Relaxed structures from a DFT study of one H2 molecule in amorphous SiOCN with 11% H (modelled as Si40O40N18C10H14)

They can include metastable forms, forms that only their symmetry keeps from distorting, and reference structures, such as a clean host or a free molecule. Many lattices were held, and may come from another functional. Learned potentials proposed many of the starting structures, and made any amorphous part.

A cell of the film with one added H2 (10 C, 16 H, 18 N, 40 O and 40 Si atoms), relaxed in r2SCAN+rVV10:
124
Lattice="11.6475 0.0188 0.1176 0.0186 11.5256 -0.0268 0.1177 -0.0266 11.4698" pbc="T T T"
O 2.377 11.367 0.008
O 0.144 4.119 0.334
H 6.229 3.096 0.382
Si 7.43 5.04 0.426
N 4.084 5.788 0.389
Si 5.239 7.084 0.615
C 9.306 5.105 0.745
O 11.595 6.919 0.737
O 7.444 9.301 0.73
Si 8.049 7.806 0.765
O 0.083 0.776 0.885
Si 10.338 3.562 0.945
Si 8.104 10.79 0.946
N 6.848 6.57 1.023
H 3.693 8.882 1.006
N 6.589 3.677 1.149
Si 11.229 10.791 1.271
C 4.416 8.376 1.654
Si 3.409 5.128 1.843
O 1.795 5.266 1.816
N 9.631 10.484 1.827
Si 0.713 6.492 2.039
H 5.129 9.148 1.955
O 7.189 0.064 2.062
O 4.004 3.646 2.147
N 9.055 7.66 2.13
O 0.683 10.249 2.187
Si 9.387 5.992 2.396
Si 5.583 3.344 2.536
H 11.326 2.209 2.754
C 10.586 3.019 2.77
N 1.687 7.767 2.809
Si 9.511 9.117 2.906
O 5.648 1.813 3.086
H 9.655 2.57 3.149
O 3.855 6.088 3.07
Si 3.445 7.675 3.052
O 8.292 5.169 3.281
C 10.97 5.996 3.274
Si 6.391 0.39 3.443
Si 0.836 9.17 3.364
O 5.357 10.664 3.664
O 5.926 4.355 3.77
N 10.874 8.785 3.898
O 8.26 9.32 3.93
Si 11.091 4.34 4.055
Si 7.039 5.39 4.281
O 6.691 6.991 4.29
H 1.802 4.001 4.36
Si 10.671 7.243 4.643
N 3.891 8.337 4.563
O 1.579 9.952 4.562
H 8.482 0.343 4.719
N 0.939 4.288 4.816
Si 7.712 8.138 4.923
Si 4.943 9.687 4.914
C 7.44 0.555 5.001
H 7.417 1.603 5.338
O 10.065 4.473 5.351
N 9.113 7.123 5.434
O 0.18 6.909 5.605
O 7.516 4.999 5.804
O 2.633 6.122 5.844
Si 1.106 5.598 5.927
C 6.569 9.231 5.932
Si 3.355 7.551 6.047
Si 2.239 10.173 6.006
N 3.923 10.579 5.994
Si 9.051 5.467 6.155
Si 7.073 11.032 6.49
O 4.738 7.21 6.789
O 1.386 11.37 6.756
N 2.342 8.667 6.92
O 5.777 0.207 7.335
Si 5.949 8.168 7.295
H 3.625 2.018 7.405
O 0.664 5.22 7.435
H 6.594 3.362 7.572
Si 4.547 10.721 7.605
O 8.192 11.061 7.66
N 9.535 5.245 7.787
H 2.255 3.04 7.886
H 6.397 2.786 8.005
O 6.864 7.053 8.11
Si 1.806 0.568 8.221
C 2.83 2.144 8.155
N 5.308 9.327 8.351
H 8.912 5.708 8.454
Si 11.066 4.982 8.557
Si 2.313 9.116 8.582
C 3.093 10.848 8.745
O 9.521 1.43 8.883
O 0.758 9.234 8.984
O 4.678 5.759 9.088
Si 8.869 11.454 9.076
O 9.992 10.287 9.188
N 11.561 3.488 9.328
Si 6.192 6.329 9.427
C 0.438 0.584 9.555
H 7.266 4.282 9.615
O 3.194 8.226 9.641
Si 10.765 2.011 9.754
O 11.055 6.031 9.815
Si 11.475 10.375 9.792
Si 3.508 2.333 9.893
Si 4.754 8.777 9.853
O 2.214 4.959 10.085
N 7.167 5.128 10.179
O 4.429 3.585 10.267
Si 3.838 5.1 10.314
O 4.462 1.096 10.368
Si 3.723 11.191 10.43
Si 1.123 3.802 10.474
N 5.762 7.609 10.495
H 6.918 11.237 10.591
C 7.937 0.064 10.755
H 7.848 1.143 10.941
N 2.074 2.423 10.894
O 4.753 10.049 10.883
O 9.234 7.518 10.999
Si 1.311 0.913 11.165
O 10.114 2.359 11.272
Si 10.429 6.393 11.263
O 11.454 9.956 11.352

A cell of the film with one added H2 (10 C, 16 H, 18 N, 40 O and 40 Si atoms), relaxed in r2SCAN+rVV10:
124
Lattice="11.6475 0.0188 0.1176 0.0186 11.5256 -0.0268 0.1177 -0.0266 11.4698" pbc="T T T"
O 2.371 11.372 0.012
O 0.139 4.126 0.336
H 6.225 3.101 0.383
Si 7.425 5.046 0.428
N 4.081 5.792 0.389
Si 5.233 7.09 0.616
C 9.301 5.111 0.747
O 11.59 6.926 0.739
O 7.439 9.306 0.73
Si 8.044 7.811 0.767
O 0.077 0.783 0.888
Si 10.334 3.568 0.948
Si 8.098 10.795 0.948
N 6.842 6.575 1.023
H 3.683 8.883 1.005
N 6.583 3.682 1.15
Si 11.222 10.798 1.275
C 4.409 8.382 1.654
Si 3.403 5.134 1.843
O 1.789 5.273 1.817
N 9.624 10.49 1.83
Si 0.707 6.499 2.042
H 5.119 9.157 1.952
O 7.182 0.068 2.063
O 3.998 3.652 2.148
N 9.049 7.665 2.132
O 0.676 10.259 2.194
Si 9.381 5.997 2.399
Si 5.577 3.35 2.537
H 11.319 2.213 2.76
C 10.581 3.025 2.771
N 1.68 7.774 2.812
Si 9.504 9.122 2.908
O 5.642 1.818 3.086
O 3.849 6.094 3.071
Si 3.439 7.682 3.054
H 9.65 2.576 3.152
O 8.286 5.174 3.284
C 10.964 6.001 3.277
Si 6.384 0.395 3.443
Si 0.829 9.176 3.368
O 5.349 10.669 3.665
O 5.92 4.36 3.771
N 10.866 8.79 3.901
O 8.252 9.324 3.932
Si 11.087 4.345 4.058
Si 7.033 5.393 4.287
O 6.685 6.995 4.295
H 1.798 4.009 4.362
Si 10.664 7.248 4.646
N 3.885 8.343 4.566
O 1.571 9.958 4.567
H 8.474 0.346 4.718
N 0.936 4.295 4.818
Si 7.706 8.142 4.926
Si 4.938 9.694 4.916
C 7.433 0.561 5
H 7.414 1.61 5.333
O 10.06 4.478 5.354
N 9.107 7.128 5.436
O 0.175 6.915 5.607
H 11.031 1.23 5.756
O 7.511 5 5.808
O 2.63 6.128 5.846
H 10.499 1.744 5.85
Si 1.101 5.604 5.929
C 6.564 9.238 5.934
Si 3.351 7.556 6.05
Si 2.235 10.176 6.009
N 3.918 10.585 5.997
Si 9.044 5.471 6.157
Si 7.067 11.041 6.491
O 4.735 7.217 6.791
O 1.382 11.373 6.76
N 2.337 8.671 6.924
O 5.772 0.217 7.337
Si 5.944 8.176 7.297
H 3.614 2.022 7.406
O 0.662 5.226 7.437
Si 4.542 10.73 7.608
O 8.188 11.071 7.66
N 9.532 5.253 7.789
H 2.243 3.044 7.887
O 6.861 7.064 8.112
Si 1.799 0.573 8.225
C 2.82 2.15 8.156
N 5.302 9.335 8.353
H 8.917 5.729 8.454
Si 11.063 4.989 8.559
Si 2.308 9.122 8.585
C 3.088 10.855 8.748
O 9.515 1.439 8.886
O 0.753 9.241 8.987
O 4.675 5.767 9.089
Si 8.863 11.461 9.077
O 9.986 10.294 9.191
N 11.557 3.493 9.33
Si 6.189 6.339 9.428
C 0.433 0.59 9.559
H 7.294 4.299 9.609
O 3.189 8.232 9.645
Si 10.761 2.017 9.757
O 11.051 6.037 9.817
Si 11.469 10.38 9.796
Si 3.501 2.338 9.894
Si 4.749 8.784 9.856
O 2.21 4.965 10.086
N 7.165 5.137 10.179
O 4.426 3.591 10.259
Si 3.835 5.106 10.313
O 4.454 1.102 10.371
Si 3.717 11.198 10.433
Si 1.118 3.808 10.476
N 5.757 7.616 10.497
H 6.913 11.245 10.593
C 7.933 0.071 10.757
H 7.844 1.15 10.944
N 2.069 2.429 10.896
O 4.748 10.056 10.885
O 9.229 7.523 11
Si 1.306 0.92 11.169
O 10.11 2.365 11.274
Si 10.424 6.399 11.266
O 11.45 9.962 11.357

A cell of the film with one added H2 (10 C, 16 H, 18 N, 40 O and 40 Si atoms), relaxed in r2SCAN+rVV10:
124
Lattice="11.6475 0.0188 0.1176 0.0186 11.5256 -0.0268 0.1177 -0.0266 11.4698" pbc="T T T"
O 2.368 11.371 0.011
O 0.138 4.128 0.335
H 6.224 3.103 0.382
Si 7.425 5.047 0.428
N 4.079 5.793 0.389
Si 5.232 7.091 0.616
C 9.301 5.112 0.748
O 11.59 6.926 0.741
O 7.438 9.306 0.73
Si 8.044 7.812 0.767
O 0.074 0.781 0.887
Si 10.333 3.568 0.948
Si 8.097 10.795 0.949
N 6.842 6.576 1.022
H 3.684 8.886 1.009
N 6.583 3.683 1.149
Si 11.221 10.796 1.274
C 4.409 8.382 1.656
Si 3.402 5.134 1.844
O 1.789 5.271 1.818
N 9.623 10.489 1.831
Si 0.707 6.497 2.043
H 5.121 9.155 1.955
O 7.181 0.068 2.064
O 4 3.652 2.146
N 9.048 7.665 2.133
O 0.675 10.253 2.189
Si 9.38 5.997 2.4
Si 5.579 3.351 2.537
H 11.332 2.221 2.752
C 10.585 3.024 2.771
N 1.68 7.772 2.813
Si 9.504 9.122 2.909
O 5.64 1.818 3.084
O 3.849 6.093 3.071
Si 3.439 7.681 3.055
H 2.547 1.567 3.155
H 9.658 2.566 3.151
O 8.284 5.175 3.284
C 10.964 6 3.278
Si 6.383 0.396 3.444
Si 0.829 9.175 3.367
H 2.063 1.205 3.593
O 5.347 10.671 3.666
O 5.92 4.359 3.771
N 10.866 8.789 3.902
O 8.252 9.325 3.933
Si 11.085 4.344 4.059
Si 7.031 5.393 4.287
O 6.683 6.995 4.295
H 1.79 3.971 4.384
Si 10.663 7.247 4.647
N 3.884 8.343 4.566
O 1.571 9.96 4.564
H 8.473 0.349 4.719
N 0.931 4.291 4.822
Si 7.704 8.143 4.927
Si 4.935 9.695 4.917
C 7.432 0.563 5.002
H 7.41 1.612 5.335
O 10.054 4.476 5.352
N 9.105 7.128 5.436
O 0.173 6.911 5.608
O 7.508 5.001 5.809
O 2.628 6.129 5.845
Si 1.101 5.602 5.93
C 6.561 9.239 5.934
Si 3.348 7.558 6.049
Si 2.232 10.18 6.008
N 3.916 10.586 5.997
Si 9.042 5.47 6.157
Si 7.064 11.041 6.492
O 4.73 7.22 6.794
O 1.379 11.379 6.758
N 2.332 8.674 6.922
O 5.769 0.219 7.335
Si 5.941 8.178 7.297
H 3.616 2.02 7.409
O 0.664 5.227 7.44
Si 4.54 10.731 7.608
O 8.184 11.071 7.662
N 9.532 5.256 7.789
H 2.248 3.046 7.888
O 6.859 7.064 8.111
Si 1.797 0.574 8.225
C 2.821 2.15 8.158
N 5.302 9.338 8.354
H 8.918 5.734 8.453
Si 11.063 4.99 8.56
Si 2.305 9.123 8.583
C 3.085 10.855 8.748
O 9.513 1.439 8.885
O 0.751 9.241 8.986
O 4.675 5.763 9.089
Si 8.861 11.462 9.078
O 9.984 10.296 9.189
N 11.556 3.494 9.33
Si 6.188 6.338 9.428
C 0.431 0.591 9.559
H 7.295 4.3 9.609
O 3.187 8.232 9.641
Si 10.759 2.018 9.757
O 11.051 6.037 9.818
Si 11.467 10.382 9.794
Si 3.501 2.337 9.897
Si 4.746 8.784 9.855
O 2.21 4.963 10.086
N 7.165 5.137 10.178
O 4.425 3.589 10.264
Si 3.835 5.104 10.314
O 4.452 1.101 10.375
Si 3.714 11.197 10.434
Si 1.117 3.808 10.476
N 5.754 7.616 10.496
H 6.912 11.248 10.596
C 7.932 0.072 10.759
H 7.846 1.151 10.947
N 2.068 2.428 10.899
O 4.744 10.054 10.886
O 9.229 7.524 11.001
Si 1.303 0.919 11.17
O 10.108 2.367 11.274
Si 10.424 6.399 11.267
O 11.445 9.961 11.354

A cell of the film with one added H2 (10 C, 16 H, 18 N, 40 O and 40 Si atoms), relaxed in r2SCAN+rVV10:
124
Lattice="11.6475 0.0188 0.1176 0.0186 11.5256 -0.0268 0.1177 -0.0266 11.4698" pbc="T T T"
O 2.369 11.366 0.005
O 0.138 4.126 0.326
H 6.224 3.099 0.376
Si 7.424 5.043 0.423
N 4.08 5.788 0.383
Si 5.232 7.085 0.61
C 9.3 5.109 0.741
O 11.589 6.923 0.734
O 7.439 9.303 0.726
Si 8.043 7.808 0.763
O 0.077 0.777 0.883
Si 10.334 3.567 0.939
Si 8.099 10.791 0.944
N 6.842 6.572 1.018
H 3.68 8.877 1
N 6.582 3.679 1.144
Si 11.223 10.792 1.269
C 4.407 8.377 1.648
Si 3.402 5.129 1.837
O 1.789 5.268 1.811
N 9.625 10.486 1.826
H 5.117 9.153 1.945
Si 0.707 6.494 2.036
O 7.183 0.065 2.06
O 3.997 3.647 2.141
N 9.049 7.661 2.128
O 0.678 10.248 2.183
Si 9.381 5.994 2.394
Si 5.576 3.345 2.531
H 11.342 2.227 2.736
C 10.589 3.024 2.76
N 1.68 7.768 2.807
Si 9.505 9.118 2.905
Si 3.439 7.676 3.049
O 5.639 1.813 3.078
H 9.667 2.557 3.14
O 3.849 6.088 3.065
O 8.285 5.17 3.278
C 10.964 5.997 3.271
Si 6.381 0.391 3.438
Si 0.829 9.17 3.361
O 5.347 10.663 3.658
O 5.92 4.355 3.764
N 10.868 8.784 3.896
O 8.253 9.321 3.929
Si 11.085 4.341 4.052
Si 7.032 5.388 4.28
O 6.685 6.991 4.289
H 1.796 3.997 4.361
H 10.752 0.622 4.524
Si 10.665 7.242 4.641
N 3.886 8.337 4.56
O 1.576 9.949 4.56
H 8.465 0.335 4.715
N 0.934 4.288 4.814
Si 7.706 8.138 4.921
Si 4.937 9.688 4.91
C 7.426 0.557 4.997
H 11.126 0.418 5.136
H 7.412 1.606 5.328
O 10.058 4.47 5.347
N 9.107 7.122 5.43
O 0.175 6.909 5.601
O 7.51 4.995 5.802
O 2.629 6.122 5.84
Si 1.101 5.598 5.923
C 6.563 9.234 5.929
Si 3.351 7.55 6.044
Si 2.235 10.17 6.003
N 3.918 10.58 5.991
Si 9.043 5.464 6.15
Si 7.064 11.037 6.486
O 4.734 7.211 6.786
O 1.378 11.367 6.754
N 2.337 8.666 6.918
O 5.769 0.213 7.334
Si 5.943 8.171 7.291
H 3.615 2.016 7.401
O 0.662 5.222 7.432
Si 4.541 10.724 7.603
O 8.186 11.067 7.655
N 9.531 5.251 7.782
H 2.245 3.039 7.882
O 6.861 7.059 8.106
Si 1.798 0.567 8.219
C 2.82 2.144 8.151
N 5.3 9.329 8.347
H 8.918 5.73 8.446
Si 11.062 4.986 8.553
Si 2.307 9.116 8.579
C 3.086 10.849 8.742
O 9.515 1.434 8.879
O 0.752 9.236 8.98
O 4.676 5.761 9.083
Si 8.862 11.457 9.072
O 9.986 10.29 9.182
N 11.557 3.49 9.322
Si 6.189 6.334 9.422
C 0.431 0.586 9.552
H 7.297 4.296 9.603
O 3.187 8.227 9.639
Si 10.76 2.014 9.75
O 11.049 6.034 9.811
Si 4.747 8.779 9.85
Si 11.467 10.377 9.789
Si 3.5 2.332 9.889
O 2.211 4.96 10.078
N 7.165 5.133 10.173
O 4.425 3.585 10.254
Si 3.835 5.1 10.307
O 4.452 1.096 10.367
Si 3.715 11.192 10.428
Si 1.118 3.804 10.468
N 5.756 7.611 10.491
H 6.914 11.242 10.59
C 7.934 0.068 10.753
H 7.847 1.146 10.94
N 2.067 2.424 10.89
O 4.746 10.05 10.88
O 9.229 7.521 10.996
Si 1.304 0.915 11.163
O 10.11 2.363 11.267
Si 10.424 6.396 11.26
O 11.446 9.958 11.349

A cell of the film with one added H2 (10 C, 16 H, 18 N, 40 O and 40 Si atoms), relaxed in r2SCAN+rVV10:
124
Lattice="11.6475 0.0188 0.1176 0.0186 11.5256 -0.0268 0.1177 -0.0266 11.4698" pbc="T T T"
O 0.171 4.117 0.315
H 6.255 3.095 0.362
Si 7.457 5.038 0.408
N 4.112 5.782 0.367
Si 5.264 7.08 0.595
C 9.333 5.102 0.728
O 11.622 6.916 0.72
Si 8.075 7.803 0.749
O 7.47 9.298 0.713
O 0.109 0.771 0.865
Si 10.366 3.559 0.928
Si 8.131 10.787 0.93
N 6.874 6.567 1.005
H 3.719 8.879 0.986
N 6.615 3.674 1.13
Si 11.257 10.786 1.251
C 4.442 8.373 1.633
Si 3.436 5.123 1.822
O 1.822 5.261 1.798
N 9.659 10.478 1.807
H 5.156 9.143 1.934
O 7.219 0.06 2.048
Si 0.741 6.487 2.022
O 4.032 3.641 2.129
N 9.081 7.655 2.114
O 0.712 10.245 2.168
Si 9.414 5.988 2.379
Si 5.611 3.341 2.518
H 11.36 2.209 2.734
C 10.617 3.016 2.752
N 1.714 7.762 2.79
Si 9.539 9.113 2.888
O 3.884 6.084 3.048
Si 3.473 7.671 3.032
O 5.677 1.81 3.068
H 9.687 2.561 3.13
O 8.319 5.165 3.265
C 10.998 5.991 3.257
Si 0.864 9.165 3.344
Si 6.419 0.387 3.427
O 5.384 10.661 3.646
O 5.953 4.351 3.752
N 10.901 8.78 3.879
O 8.288 9.319 3.913
Si 11.117 4.335 4.04
H 1.827 3.995 4.346
Si 7.065 5.387 4.264
O 6.719 6.989 4.271
N 3.919 8.332 4.543
O 1.607 9.946 4.542
Si 10.698 7.239 4.625
H 8.507 0.339 4.705
N 0.965 4.28 4.804
Si 7.739 8.136 4.905
Si 4.969 9.684 4.895
C 7.466 0.553 4.986
H 7.443 1.601 5.322
O 10.089 4.468 5.334
N 9.14 7.121 5.415
O 0.207 6.904 5.587
O 7.542 4.998 5.788
O 2.661 6.116 5.823
Si 1.133 5.593 5.911
C 6.595 9.228 5.914
Si 3.383 7.545 6.027
Si 2.264 10.167 5.986
N 3.948 10.575 5.974
Si 9.077 5.465 6.137
Si 7.097 11.029 6.474
O 1.409 11.362 6.736
O 4.767 7.204 6.767
N 2.369 8.66 6.901
O 5.799 0.203 7.318
Si 5.974 8.164 7.275
H 3.641 2.014 7.379
O 0.693 5.219 7.42
H 6.74 3.299 7.57
Si 4.569 10.716 7.585
O 8.214 11.06 7.647
N 9.563 5.249 7.769
H 2.27 3.035 7.862
H 6.598 2.693 7.984
C 2.848 2.14 8.13
O 6.893 7.053 8.092
Si 1.828 0.562 8.2
N 5.328 9.321 8.33
H 8.944 5.718 8.435
Si 11.093 4.982 8.54
Si 2.337 9.111 8.562
C 3.116 10.844 8.725
O 9.545 1.427 8.867
O 0.78 9.231 8.959
O 4.707 5.757 9.068
Si 8.891 11.452 9.062
O 10.013 10.284 9.177
N 11.586 3.485 9.309
Si 6.221 6.328 9.409
C 0.462 0.58 9.536
H 7.309 4.286 9.593
O 3.216 8.222 9.624
Si 10.79 2.009 9.736
O 11.081 6.029 9.798
Si 4.777 8.773 9.834
Si 11.499 10.371 9.773
Si 3.531 2.329 9.867
O 2.241 4.955 10.064
O 4.456 3.58 10.236
N 7.197 5.128 10.161
O 4.486 1.092 10.34
Si 3.866 5.095 10.291
Si 3.747 11.188 10.408
Si 1.149 3.799 10.454
N 5.787 7.607 10.476
H 6.942 11.238 10.58
C 7.962 0.065 10.741
H 7.875 1.143 10.929
N 2.1 2.419 10.872
O 4.778 10.047 10.861
O 9.26 7.515 10.982
Si 1.337 0.91 11.145
Si 10.455 6.391 11.247
O 10.141 2.356 11.254
O 11.487 9.949 11.333
O 2.521 11.338 11.457

A cell of the film with one added H2 (10 C, 16 H, 18 N, 40 O and 40 Si atoms), relaxed in r2SCAN+rVV10:
124
Lattice="11.6475 0.0188 0.1176 0.0186 11.5256 -0.0268 0.1177 -0.0266 11.4698" pbc="T T T"
O 2.332 11.381 0.013
O 0.101 4.134 0.341
H 6.185 3.111 0.387
Si 7.386 5.054 0.432
N 4.043 5.8 0.392
Si 5.195 7.098 0.62
O 11.552 6.935 0.74
O 7.4 9.315 0.737
C 9.263 5.12 0.75
Si 8.005 7.821 0.771
O 0.039 0.791 0.89
Si 10.295 3.577 0.952
N 6.804 6.584 1.027
H 3.651 8.898 1.013
Si 8.06 10.804 0.954
N 6.544 3.691 1.154
Si 11.185 10.806 1.277
C 4.373 8.39 1.66
Si 3.365 5.142 1.847
O 1.751 5.281 1.821
N 9.587 10.499 1.834
Si 0.67 6.508 2.043
H 5.088 9.159 1.961
O 7.146 0.079 2.07
N 9.012 7.675 2.135
O 3.961 3.66 2.153
O 0.64 10.264 2.192
Si 9.343 6.008 2.401
Si 5.54 3.359 2.542
H 11.282 2.226 2.764
C 10.542 3.036 2.777
N 1.643 7.782 2.813
Si 9.468 9.132 2.912
O 5.606 1.828 3.094
O 3.811 6.101 3.074
Si 3.402 7.689 3.058
H 9.611 2.586 3.158
O 8.248 5.186 3.287
C 10.927 6.013 3.278
Si 6.348 0.405 3.45
Si 0.793 9.184 3.369
O 5.313 10.679 3.671
O 5.883 4.371 3.774
N 10.83 8.8 3.904
O 8.215 9.336 3.934
Si 11.046 4.359 4.06
Si 6.995 5.405 4.289
O 6.648 7.007 4.295
H 1.757 4.025 4.359
Si 10.627 7.258 4.65
N 3.849 8.349 4.569
O 1.538 9.964 4.567
H 8.439 0.345 4.719
N 0.895 4.302 4.822
Si 7.668 8.154 4.929
Si 4.9 9.701 4.92
C 7.401 0.568 5.006
H 7.388 1.618 5.337
O 10.021 4.5 5.355
N 9.069 7.142 5.44
O 0.138 6.925 5.61
O 7.472 5.013 5.811
O 2.591 6.134 5.849
Si 1.062 5.612 5.933
C 6.526 9.248 5.938
Si 2.197 10.182 6.011
N 3.881 10.592 6
Si 3.314 7.562 6.053
H 11.235 2.049 6.17
Si 9.004 5.485 6.161
H 10.639 1.696 6.448
Si 7.029 11.048 6.496
O 4.698 7.224 6.794
O 1.344 11.373 6.765
N 2.301 8.677 6.927
O 5.733 0.226 7.339
Si 5.906 8.184 7.3
H 3.573 2.031 7.406
O 0.621 5.231 7.439
Si 4.504 10.738 7.611
O 8.148 11.079 7.666
N 9.491 5.265 7.793
H 2.203 3.053 7.888
O 6.823 7.072 8.116
Si 1.758 0.58 8.226
C 2.779 2.157 8.156
N 5.264 9.343 8.356
H 8.874 5.735 8.46
Si 11.022 4.997 8.562
Si 2.27 9.13 8.587
C 3.049 10.863 8.751
O 9.469 1.445 8.897
O 0.714 9.249 8.988
O 4.636 5.777 9.092
Si 8.82 11.466 9.086
O 9.945 10.302 9.196
N 11.514 3.503 9.336
Si 6.15 6.348 9.432
C 0.392 0.598 9.56
H 7.249 4.305 9.615
O 3.149 8.241 9.649
Si 10.72 2.025 9.761
O 11.011 6.046 9.82
Si 11.43 10.389 9.797
Si 3.461 2.346 9.894
Si 4.71 8.793 9.86
O 2.169 4.974 10.089
N 7.125 5.145 10.183
O 4.385 3.6 10.258
Si 3.795 5.115 10.315
O 4.414 1.112 10.373
Si 3.678 11.207 10.435
Si 1.078 3.817 10.479
N 5.718 7.626 10.501
H 6.871 11.251 10.604
C 7.89 0.078 10.764
H 7.803 1.156 10.95
N 2.029 2.438 10.897
O 4.709 10.065 10.889
O 9.19 7.533 11.004
Si 1.266 0.928 11.17
O 10.07 2.373 11.28
Si 10.385 6.408 11.268
O 11.41 9.97 11.358

A cell of the film with one added H2 (10 C, 16 H, 18 N, 40 O and 40 Si atoms), relaxed in r2SCAN+rVV10:
124
Lattice="11.8071 -0.0246 -0.1788 -0.0242 11.4162 0.0065 -0.1796 0.0069 11.4107" pbc="T T T"
O 10.58 7.381 -0.14
O 5.9 7.719 -0.053
Si 10.049 10.132 -0.099
Si 5.216 6.206 -0.036
C 0.741 0.799 0.051
C 2.252 3.485 0.05
Si 7.712 4.768 0.344
Si 9.02 7.559 0.293
C 3.33 6.58 0.356
Si 10.784 3.933 0.469
H 3.841 10.595 0.549
N 1.547 9.352 0.644
C 4.286 9.607 0.646
O 4.029 1.293 0.767
Si 1.285 2.336 1.105
N 6.115 5.099 1.057
Si 2.963 8.418 1.133
Si 2.647 5.111 1.326
H 5.141 9.659 1.333
C 9.193 4.326 1.38
N 10.852 10.022 1.419
Si 0.695 10.672 1.375
O 11.76 3.082 1.507
H 9.05 3.38 1.92
N 9.184 7.699 1.986
H 9.304 5.118 2.134
Si 3.875 1.662 2.333
O 2.317 2.217 2.398
Si 5.406 4.253 2.421
O 3.869 4.764 2.378
H 0.332 5.397 2.392
H 8.341 7.841 2.539
Si 10.47 8.735 2.505
O 5.156 2.625 2.563
C 1.376 5.532 2.67
O 2.714 8.09 2.705
O 1.28 11.098 2.842
H 5.979 7.626 2.912
O 0.027 7.937 2.905
Si 1.441 7.268 3.307
O 3.809 0.442 3.394
H 1.588 4.802 3.462
H 8.394 1.77 3.618
H 5.831 7.793 3.625
N 6.381 4.444 3.791
O 9.906 9.256 3.941
H 9.287 3.232 4.032
H 6.691 5.391 4.002
Si 2.351 0.053 4.077
C 8.609 2.47 4.44
H 1.676 2.311 4.58
O 10.363 0.269 4.889
O 1.567 7.559 4.912
O 2.562 10.08 4.902
Si 7.058 3.365 4.972
C 1.694 1.403 5.198
Si 10.439 10.099 5.203
H 0.635 1.15 5.334
Si 1.599 9.017 5.64
Si 9.551 1.465 5.672
O 6.024 2.318 5.687
H 8.845 7.582 5.718
O 0.132 9.683 5.708
O 7.526 4.42 6.083
H 0.738 6.337 6.165
N 8.085 7.104 6.194
O 9.489 9.755 6.472
O 10.681 2.251 6.556
O 9.967 5.069 6.622
O 8.493 0.721 6.67
Si 8.418 5.518 6.801
Si 2.334 1.943 6.881
N 0.761 5.686 6.942
N 6.815 9.774 6.942
O 3.896 1.571 7.023
O 2.38 3.567 7.059
O 5.588 7.353 7.133
O 2.069 8.712 7.132
Si 5.448 1.967 7.167
Si 7.044 8.068 7.165
Si 8.317 10.621 7.208
O 3.578 5.901 7.255
Si 2.216 5.088 7.581
Si 11.214 5.173 7.655
O 4.058 10.297 7.762
O 6.066 0.652 7.887
Si 11.509 2.14 7.958
N 1.215 1.331 8.107
O 5.816 3.21 8.138
Si 5.636 10.514 8.051
Si 4.599 6.702 8.253
O 7.992 5.381 8.355
Si 2.872 9.352 8.37
N -0.033 3.764 8.724
O 10.681 6.248 8.778
N 7.58 7.918 8.816
O 8.478 10.512 8.822
O 10.663 1.177 8.958
N 2.1 5.31 9.306
C 3.693 7.995 9.291
Si 7.314 6.371 9.448
N 1.767 10.221 9.399
Si 1.633 0.513 9.63
Si 5.842 3.906 9.591
C 5.524 5.724 9.572
Si 7.622 9.397 9.672
N 5.958 9.916 9.657
O 3.084 1.232 9.832
Si 0.997 4.262 10.12
Si 2.436 6.832 10.075
N 0.882 7.583 10.101
Si 11.311 6.572 10.239
O 11.05 9.801 10.191
Si 0.771 9.246 10.445
O 4.727 3.164 10.491
O 7.218 3.745 10.503
Si 4.867 8.898 10.54
Si 10.638 1.258 10.58
O 10.166 2.78 10.839
Si 3.466 2.328 10.957
N 8.001 6.265 11.014
O 9.478 0.278 11.123
N 8.474 9.156 11.122
N -0.173 5.083 11.168
